Relaxed structures from a DFT study of an O vacancy near the interface of amorphous HfO2 on amorphous SiO2

They can include metastable forms and reference structures, such as a clean host or a free molecule. Learned potentials proposed many of the starting structures, and made any amorphous part.

A reaction's end (HHf40O149Si35, charge +1), relaxed in r2SCAN:
225
Lattice="11 0 0 0 11 0 0 0 24.3671" pbc="T T T"
O 7.037 3.689 0.109
Hf 8.021 7.358 0.145
Si 7.979 2.358 0.181
Hf 3.304 10.788 0.191
O 1.195 3.266 0.572
O 0.771 8.759 0.562
O 7.005 1.248 0.921
Hf 4.311 7.632 0.876
O 9.306 2.782 1.056
Hf 10.588 4.62 1.135
O 6.231 8.03 1.206
O 1.643 0.282 1.257
O 9.013 8.708 1.401
Hf 10.819 10.43 1.415
O 8.716 5.829 1.473
Hf 7.251 10.086 1.475
O 3.985 0.905 1.842
O 3.427 9.288 1.857
O 8.989 0.139 2.004
Hf 2.229 2.109 2.068
O 0.655 5.86 2.273
O 4.154 3.386 2.512
O 3.453 6.72 2.463
Hf 5.648 1.96 2.681
O 0.153 1.37 2.899
O 5.824 10.799 2.919
O 7.373 3.013 2.963
O 0.195 9.128 3.005
Hf 9.233 1.883 3.104
O 9.816 4.12 3.211
Hf 7.904 4.968 3.191
Hf 1.63 7.629 3.209
O 7.53 9.139 3.307
O 1.506 3.447 3.414
Hf 9.325 8.282 3.406
Hf 3.723 10.456 3.481
O 5.987 5.507 3.619
Hf 4.017 5.1 3.659
O 2.546 1.009 3.908
Hf 0.389 4.978 4.325
O 8.344 6.661 4.321
O 8.172 0.604 4.373
O 10.918 7.092 4.397
O 2.754 8.758 4.455
O 5.367 1.696 4.62
O 2.197 5.976 4.578
Hf 6.668 10.114 4.845
Hf 1.129 1.97 4.995
O 10.009 2.326 5.166
O 4.677 10.181 5.209
O 3.891 3.889 5.31
O 9.286 9.089 5.31
O 7.65 4.416 5.438
O 6.158 8.18 5.446
O 4.493 6.291 5.561
O 0.297 0.155 5.682
Hf 6.561 6.228 5.676
O 1.284 3.874 5.827
O 10.19 5.29 6.029
Hf 9.213 0.328 6.072
Hf 4.133 8.367 6.113
Hf 9.849 7.3 6.211
Hf 4.472 2.21 6.326
O 2.447 1.641 6.606
Hf 9.088 3.614 6.566
Hf 2.766 5.153 6.574
O 7.31 10.642 6.699
O 8.068 6.786 7.056
O 0.483 8.025 7.128
O 8.402 1.823 7.159
Hf 0.839 10.069 7.227
O 2.79 9.708 7.34
O 3.175 7.018 7.445
O 4.904 0.565 7.521
O 5.943 2.891 7.584
O 9.819 10.301 7.764
O 3.445 3.692 7.933
O 5.098 8.743 7.883
O 0.027 3.039 8.025
O 1.278 5.5 8.045
O 5.845 5.771 8.073
Hf 6.788 0.976 8.214
Hf 1.854 2.246 8.486
O 8.82 4.237 8.492
O 0.914 0.458 8.684
Hf 1.703 7.407 8.789
Hf 7.815 6.032 8.94
Hf 4.033 10.338 8.92
Hf 5.139 4.014 9.22
Hf 10.843 4.622 9.241
O 9.809 6.493 9.273
Hf 4.928 7.371 9.323
O 3.349 1.273 9.495
O 0.458 8.938 9.581
O 6.11 10.445 9.574
O 8.457 1.109 9.652
O 3.215 8.488 9.669
Hf 10.122 10.808 9.725
O 6.959 7.594 9.811
O 3.81 5.793 9.922
O 5.989 2.201 10.043
O 6.897 4.628 10.189
O 1.42 3.538 10.294
O 1.101 6.279 10.516
Hf 8.007 2.913 10.562
O 9.098 9.27 10.653
O 9.874 3.686 10.908
Hf 10.455 7.682 10.894
Hf 7.09 9.364 10.95
O 4.023 3.646 11.008
O 10.877 0.889 11.155
O 5.159 8.334 11.31
O 3.91 10.59 11.264
Hf 4.242 1.674 11.358
Hf 2.615 5.063 11.426
Hf 0.311 2.602 11.902
O 9.05 6.63 11.931
Si 4.221 9.323 12.198
O 7.324 10.873 12.17
O 2.428 1.877 12.356
O 7.872 2.425 12.428
O 0.397 7.974 12.593
O 5.438 1.576 12.911
Si 7.002 1.19 13.037
O 1.061 4.339 12.998
O 3.486 5.941 13.007
O 7.313 8.216 12.967
O 2.961 8.729 13.049
Si 8.449 7.071 13.334
O 5.223 9.752 13.441
O 0.386 1.879 13.798
Si 1.933 1.488 13.871
Si 0.102 7.641 14.13
Si 6.218 8.682 14.114
O 7.734 5.889 14.171
O 2.192 10.938 14.199
O 9.682 4.184 14.298
Si 4.337 6.084 14.349
O 9.5 7.817 14.333
Si 0.283 4.59 14.44
O 5.388 7.333 14.413
Si 2.336 9.392 14.379
O 7.43 0.922 14.576
O 5.03 4.659 14.658
O 0.492 6.179 14.656
O 2.848 2.286 14.922
O 1.038 8.679 14.974
Si 8.435 4.803 15.156
O 7.054 9.366 15.312
O 3.481 6.477 15.744
O 3.506 9.158 15.659
O 0.756 3.918 15.838
O 7.23 3.887 15.786
H 3.568 8.157 15.767
Si 7.589 10.866 15.761
Si 5.621 3.984 16.011
O 9.102 10.922 16.338
Si 3.434 2.048 16.402
O 4.969 2.547 16.361
O 9.165 5.513 16.407
O 3.305 0.482 16.793
O 0.245 1.461 16.849
O 6.614 0.275 16.981
Si 0.864 2.956 17.133
O 5.054 4.931 17.238
Si 4.129 6.253 17.247
Si 3.734 10.003 17.219
O 2.465 2.839 17.433
Si 9.934 0.721 17.481
O 5.142 7.498 17.514
Si 8.896 5.829 17.957
O 7.554 6.687 18.063
O 2.651 9.164 18.059
Si 5.859 10.415 18.11
O 9.058 1.909 18.187
O 2.984 6.494 18.363
O 0.1 3.513 18.461
O 10.139 6.677 18.513
Si 6.364 7.571 18.604
O 6.748 9.131 18.559
O 10.337 10.678 18.654
O 8.664 4.46 18.776
Si 9.608 3.183 19.045
Si 2.609 7.915 19.114
O 5.736 0.337 19.426
O 1.151 7.808 19.708
Si 10.628 7.335 19.897
O 5.913 7.067 20.072
Si 9.766 10.273 20.123
O 3.672 8.333 20.263
O 9.766 8.661 20.252
O 8.251 10.8 20.293
Si 6.84 0.519 20.602
O 9.55 2.883 20.644
O 7.064 2.095 20.791
O 10.493 6.223 21.07
Si 4.75 7.484 21.139
O 10.712 10.957 21.24
Si 8.243 2.839 21.613
O 3.943 6.201 21.677
O 6.207 10.889 21.936
O 7.718 4.313 22.003
O 5.425 8.402 22.3
O 0.912 1.896 22.6
O 1.008 7.531 22.621
Si 0.333 0.365 22.668
Si 10.651 6.588 22.652
O 2.535 4.117 22.763
O 5.148 4.179 22.759
Si 3.831 5.116 22.895
O 1.644 10.312 22.924
O 8.465 2.028 23.017
Si 6.119 9.703 23.001
O 9.386 7.433 23.127
Si 6.642 4.616 23.191
Si 1.927 2.803 23.499
Si 1.549 8.72 23.541
O 6.731 6.151 23.592
O 10.77 5.332 23.676
O 3.153 8.667 23.818
O 7.506 9.359 23.762
O 10.39 0.08 23.916
O 3.079 1.795 24.039
O 3.854 5.954 24.265
O 5.254 10.252 24.275

A reaction's end (HHf40O149Si35, charge +1), relaxed in HSE06:
225
Lattice="11 0 0 0 11 0 0 0 24.3671" pbc="T T T"
O 7.025 3.686 0.086
Si 7.971 2.364 0.182
Hf 8.019 7.347 0.158
Hf 3.305 10.79 0.2
O 0.763 8.782 0.545
O 1.198 3.269 0.565
O 7.003 1.252 0.919
Hf 4.304 7.631 0.881
O 9.294 2.791 1.055
Hf 10.582 4.621 1.142
O 6.224 8.023 1.199
O 1.649 0.288 1.253
O 8.994 8.706 1.406
Hf 10.824 10.442 1.411
O 8.716 5.823 1.488
Hf 7.251 10.082 1.482
O 3.986 0.91 1.847
O 3.441 9.299 1.852
O 8.987 0.138 1.992
Hf 2.231 2.112 2.069
O 0.653 5.854 2.281
O 4.151 3.393 2.524
O 3.445 6.718 2.459
Hf 5.642 1.964 2.691
O 0.142 1.353 2.887
O 5.826 10.805 2.923
O 7.371 3.013 2.965
O 0.193 9.119 2.986
Hf 9.229 1.878 3.102
O 9.817 4.113 3.21
Hf 7.908 4.962 3.221
Hf 1.628 7.623 3.222
O 7.525 9.144 3.31
O 1.488 3.432 3.412
Hf 9.323 8.291 3.411
Hf 3.723 10.461 3.484
O 5.995 5.514 3.634
Hf 4.026 5.109 3.674
O 2.536 1.008 3.901
Hf 0.393 4.974 4.319
O 8.35 6.674 4.328
O 8.177 0.6 4.372
O 10.921 7.095 4.392
O 2.759 8.761 4.446
O 5.347 1.695 4.621
O 2.199 5.973 4.577
Hf 6.667 10.116 4.85
Hf 1.126 1.965 4.998
O 10.008 2.323 5.162
O 4.677 10.177 5.205
O 3.896 3.898 5.318
O 9.293 9.091 5.311
O 7.666 4.431 5.432
O 6.155 8.186 5.46
O 4.494 6.299 5.56
O 0.292 0.163 5.699
Hf 6.564 6.24 5.69
O 1.288 3.873 5.817
O 10.196 5.292 6.015
Hf 9.208 0.337 6.08
Hf 4.13 8.373 6.122
Hf 9.851 7.299 6.202
Hf 4.465 2.214 6.337
O 2.443 1.644 6.609
Hf 9.103 3.618 6.568
Hf 2.765 5.153 6.577
O 7.31 10.657 6.694
O 8.081 6.787 7.059
O 0.472 8.037 7.128
O 8.397 1.836 7.157
Hf 0.827 10.078 7.246
O 3.174 7.017 7.441
O 2.777 9.7 7.357
O 4.9 0.57 7.532
O 5.936 2.89 7.586
O 9.817 10.322 7.775
O 3.445 3.689 7.931
O 5.09 8.749 7.888
O 0.035 3.054 8.021
O 1.276 5.515 8.037
O 5.859 5.778 8.069
Hf 6.783 0.983 8.224
Hf 1.853 2.25 8.492
O 8.835 4.258 8.481
O 0.905 0.47 8.695
Hf 1.702 7.422 8.78
Hf 7.822 6.039 8.943
Hf 4.037 10.336 8.932
Hf 5.142 4.013 9.226
Hf 10.849 4.637 9.24
O 9.81 6.495 9.301
Hf 4.934 7.371 9.324
O 3.342 1.271 9.509
O 8.457 1.122 9.649
O 0.459 8.946 9.582
O 6.115 10.449 9.581
O 3.221 8.479 9.67
Hf 10.121 10.821 9.742
O 6.963 7.602 9.806
O 3.84 5.78 9.915
O 5.994 2.209 10.041
O 6.904 4.629 10.179
O 1.419 3.545 10.286
O 1.113 6.29 10.501
Hf 8.004 2.916 10.564
O 9.102 9.275 10.658
O 9.873 3.692 10.895
Hf 10.465 7.691 10.912
O 4.014 3.635 11.001
Hf 7.09 9.361 10.963
O 10.873 0.906 11.166
O 5.167 8.337 11.297
O 3.911 10.582 11.264
Hf 4.216 1.669 11.379
Hf 2.627 5.075 11.419
Hf 0.312 2.627 11.892
O 9.054 6.655 11.948
Si 4.222 9.312 12.196
O 7.362 10.88 12.164
O 2.426 1.885 12.407
O 7.873 2.434 12.427
O 0.409 7.947 12.613
O 5.452 1.564 12.898
Si 7.013 1.191 13.02
O 1.06 4.359 12.967
O 3.508 5.938 12.976
O 7.31 8.216 12.985
O 2.993 8.701 13.052
Si 8.461 7.089 13.353
O 5.249 9.752 13.41
O 0.358 1.976 13.809
Si 1.846 1.395 13.866
O 1.814 10.807 13.945
Si 0.108 7.61 14.148
Si 6.2 8.673 14.12
O 7.763 5.903 14.192
O 9.667 4.146 14.289
Si 4.322 6.09 14.342
O 9.509 7.845 14.342
Si 0.268 4.548 14.412
O 5.378 7.335 14.433
Si 2.309 9.364 14.362
O 7.446 0.927 14.564
O 5.062 4.668 14.605
O 0.427 6.129 14.651
O 2.819 1.922 15.029
O 1.079 8.571 15.016
Si 8.445 4.79 15.152
O 7.053 9.375 15.307
O 3.424 9.515 15.566
O 3.438 6.364 15.704
Si 7.624 10.858 15.719
O 0.766 3.879 15.803
O 7.231 3.887 15.773
Si 5.623 4.017 15.975
O 4.96 2.583 16.326
O 9.118 10.925 16.337
O 9.191 5.462 16.415
Si 3.459 2.037 16.489
O 0.284 1.442 16.873
O 6.646 0.269 16.965
Si 0.873 2.962 17.118
Si 3.424 10.016 17.065
O 3.48 0.582 17.231
O 5.077 4.963 17.202
Si 4.116 6.272 17.17
O 2.471 2.906 17.423
Si 9.963 0.709 17.483
O 5.139 7.503 17.508
H 4.848 9.698 17.638
Si 8.894 5.787 17.953
O 7.524 6.599 18.027
O 2.551 9.152 18.05
O 9.086 1.884 18.2
Si 6.132 10.414 18.179
O 2.983 6.488 18.309
O 0.104 3.511 18.444
O 10.093 6.673 18.536
O 6.876 9.056 18.53
Si 6.365 7.509 18.572
O 10.349 10.654 18.648
O 8.67 4.428 18.785
Si 9.627 3.167 19.049
Si 2.593 7.872 19.08
O 5.806 0.278 19.459
O 1.155 7.734 19.707
Si 10.624 7.309 19.911
O 5.925 7.079 20.06
Si 9.806 10.263 20.13
O 3.675 8.321 20.199
O 9.808 8.66 20.273
O 8.279 10.778 20.297
O 9.573 2.878 20.649
Si 6.897 0.514 20.659
O 7.098 2.09 20.789
O 10.483 6.213 21.091
Si 4.743 7.492 21.106
O 10.739 10.974 21.232
Si 8.268 2.851 21.619
O 3.942 6.216 21.657
O 7.727 4.317 21.991
O 6.239 10.902 21.972
O 5.409 8.431 22.253
O 0.943 1.902 22.59
O 0.999 7.544 22.62
Si 0.36 0.376 22.665
O 5.156 4.197 22.722
Si 10.648 6.595 22.668
O 2.552 4.121 22.763
Si 3.84 5.129 22.877
O 1.66 10.316 22.914
O 8.47 2.038 23.018
Si 6.115 9.689 23.007
O 9.383 7.434 23.139
Si 6.646 4.62 23.173
Si 1.942 2.811 23.502
Si 1.547 8.729 23.536
O 6.74 6.149 23.578
O 10.773 5.345 23.691
O 3.146 8.668 23.826
O 7.495 9.338 23.762
O 10.413 0.096 23.904
O 3.086 1.803 24.052
O 3.871 5.964 24.244
O 5.248 10.243 24.267

A reaction's end (HHf40O149Si35, charge +1), relaxed in HSE06:
225
Lattice="11 0 0 0 11 0 0 0 24.3671" pbc="T T T"
O 7.03 3.674 0.106
Hf 8.012 7.351 0.143
Si 7.976 2.351 0.185
Hf 3.315 10.799 0.185
O 1.199 3.28 0.56
O 0.771 8.793 0.551
O 7.011 1.243 0.93
Hf 4.3 7.632 0.859
O 9.302 2.781 1.052
Hf 10.58 4.622 1.133
O 6.217 8.037 1.177
O 1.664 0.296 1.259
O 8.987 8.697 1.397
Hf 10.84 10.456 1.424
O 8.713 5.828 1.487
Hf 7.254 10.08 1.472
O 4 0.915 1.837
O 3.458 9.305 1.835
O 8.992 0.128 2.001
Hf 2.25 2.123 2.057
O 0.652 5.851 2.274
O 3.448 6.714 2.446
O 4.154 3.394 2.522
Hf 5.648 1.961 2.692
O 0.14 1.341 2.894
O 5.829 10.802 2.921
O 7.374 3.013 2.967
O 0.192 9.113 2.986
Hf 9.227 1.873 3.101
O 9.817 4.111 3.204
Hf 7.91 4.962 3.215
Hf 1.626 7.616 3.213
O 7.52 9.134 3.302
O 1.487 3.429 3.405
Hf 9.32 8.286 3.398
Hf 3.727 10.459 3.472
O 5.997 5.512 3.635
Hf 4.026 5.111 3.672
O 2.545 1.012 3.892
Hf 0.392 4.968 4.313
O 8.35 6.669 4.33
O 8.171 0.597 4.37
O 10.919 7.088 4.384
O 2.761 8.755 4.433
O 5.348 1.692 4.621
O 2.199 5.968 4.571
Hf 6.667 10.107 4.844
Hf 1.126 1.957 4.984
O 10.006 2.318 5.16
O 4.676 10.169 5.198
O 3.894 3.894 5.317
O 9.288 9.087 5.301
O 7.667 4.426 5.438
O 6.155 8.178 5.461
O 4.493 6.293 5.56
O 0.291 0.156 5.694
Hf 6.564 6.232 5.687
O 1.284 3.866 5.813
O 10.196 5.287 6.012
Hf 9.206 0.331 6.075
Hf 4.126 8.366 6.117
Hf 9.845 7.294 6.189
Hf 4.461 2.205 6.333
O 2.44 1.637 6.604
Hf 9.106 3.612 6.569
Hf 2.757 5.144 6.576
O 7.309 10.648 6.692
O 8.082 6.778 7.062
O 0.461 8.027 7.129
O 8.394 1.829 7.153
Hf 0.823 10.068 7.24
O 3.154 7.013 7.429
O 2.775 9.693 7.353
O 4.899 0.558 7.531
O 5.932 2.879 7.587
O 9.814 10.312 7.768
O 3.441 3.68 7.93
O 5.085 8.732 7.89
O 0.032 3.047 8.026
O 1.27 5.502 8.049
O 5.851 5.771 8.075
Hf 6.783 0.97 8.22
Hf 1.848 2.238 8.487
O 8.832 4.242 8.491
O 0.9 0.458 8.692
Hf 1.694 7.41 8.782
Hf 7.818 6.029 8.944
Hf 4.034 10.321 8.926
Hf 5.14 4.003 9.221
Hf 10.846 4.623 9.257
O 9.797 6.473 9.335
Hf 4.93 7.36 9.334
O 3.339 1.255 9.502
O 8.454 1.112 9.644
O 0.448 8.933 9.582
O 6.115 10.432 9.587
O 3.216 8.467 9.669
Hf 10.113 10.802 9.737
O 6.957 7.585 9.822
O 3.831 5.77 9.916
O 5.992 2.195 10.041
O 6.902 4.616 10.178
O 1.419 3.529 10.294
O 1.11 6.283 10.516
Hf 8.014 2.911 10.552
O 9.088 9.26 10.656
O 9.88 3.668 10.908
Hf 10.463 7.687 10.93
O 4.016 3.622 10.994
Hf 7.079 9.346 10.975
O 10.858 0.885 11.165
O 5.158 8.322 11.313
O 3.913 10.569 11.264
Hf 4.226 1.655 11.359
Hf 2.622 5.055 11.417
Hf 0.323 2.59 11.908
O 9.068 6.668 12.004
Si 4.214 9.305 12.21
O 7.374 10.875 12.168
O 2.43 1.867 12.381
O 7.87 2.435 12.423
O 0.406 8.006 12.614
O 5.448 1.553 12.9
Si 7.01 1.191 12.999
O 1.05 4.343 12.978
O 3.506 5.9 12.985
O 7.318 8.23 13.038
O 2.999 8.713 13.095
Si 8.484 7.118 13.406
O 5.258 9.748 13.412
O 0.391 1.909 13.812
Si 1.915 1.433 13.882
Si 6.171 8.653 14.145
O 2.054 10.873 14.131
Si 0.138 7.674 14.156
O 9.669 4.162 14.295
O 7.778 5.936 14.251
Si 0.267 4.589 14.414
Si 4.31 6.051 14.354
O 5.369 7.299 14.429
O 9.535 7.894 14.378
Si 2.427 9.369 14.475
O 7.436 0.932 14.562
O 5.057 4.625 14.627
O 0.438 6.171 14.624
O 2.871 2.17 14.956
O 1.113 8.625 15.028
Si 8.455 4.795 15.177
O 6.996 9.382 15.358
O 3.571 9.367 15.641
O 3.427 6.308 15.713
Si 7.604 10.849 15.697
O 0.749 3.924 15.812
O 7.237 3.874 15.793
Si 5.629 4.006 16
O 5.008 2.515 16.391
O 9.206 5.446 16.443
O 9.025 10.936 16.422
Si 3.414 2.051 16.456
H 6.02 1.253 16.718
O 6.487 0.378 16.896
O 0.22 1.495 16.85
O 3.34 0.562 17.036
Si 0.846 2.996 17.12
Si 3.658 9.978 17.139
O 5.057 4.925 17.223
Si 4.105 6.255 17.183
O 2.451 2.92 17.418
Si 9.933 0.753 17.513
O 5.146 7.477 17.464
Si 8.912 5.829 17.969
O 7.579 6.705 18.009
O 2.622 9.165 18.057
Si 5.734 10.356 18.108
O 9.043 1.933 18.206
O 2.998 6.493 18.336
O 6.771 9.159 18.389
O 0.081 3.536 18.453
O 10.144 6.68 18.527
Si 6.375 7.583 18.519
O 10.366 10.711 18.663
O 8.653 4.482 18.817
Si 9.602 3.208 19.064
Si 2.621 7.906 19.082
O 5.771 0.338 19.373
O 1.182 7.768 19.716
Si 10.657 7.329 19.905
O 5.968 7.159 20.022
Si 9.795 10.277 20.124
O 3.692 8.326 20.228
O 9.819 8.672 20.246
O 8.263 10.766 20.249
Si 6.867 0.492 20.571
O 9.55 2.888 20.656
O 7.085 2.063 20.774
O 10.499 6.228 21.08
Si 4.779 7.487 21.094
O 10.702 10.982 21.252
Si 8.238 2.826 21.617
O 4.009 6.174 21.612
O 6.213 10.839 21.874
O 7.694 4.29 21.995
O 5.424 8.383 22.288
O 0.934 1.91 22.588
O 0.995 7.553 22.627
Si 0.346 0.386 22.671
O 2.542 4.126 22.74
Si 10.646 6.602 22.66
O 5.142 4.163 22.765
Si 3.841 5.123 22.856
O 1.649 10.328 22.911
O 8.451 2.019 23.018
Si 6.12 9.687 22.977
O 9.372 7.433 23.121
Si 6.634 4.598 23.193
Si 1.937 2.821 23.493
Si 1.544 8.743 23.535
O 6.734 6.127 23.596
O 10.766 5.352 23.685
O 7.498 9.352 23.749
O 3.145 8.686 23.815
O 10.414 0.112 23.924
O 3.08 1.818 24.053
O 3.844 5.983 24.207
O 5.253 10.278 24.222
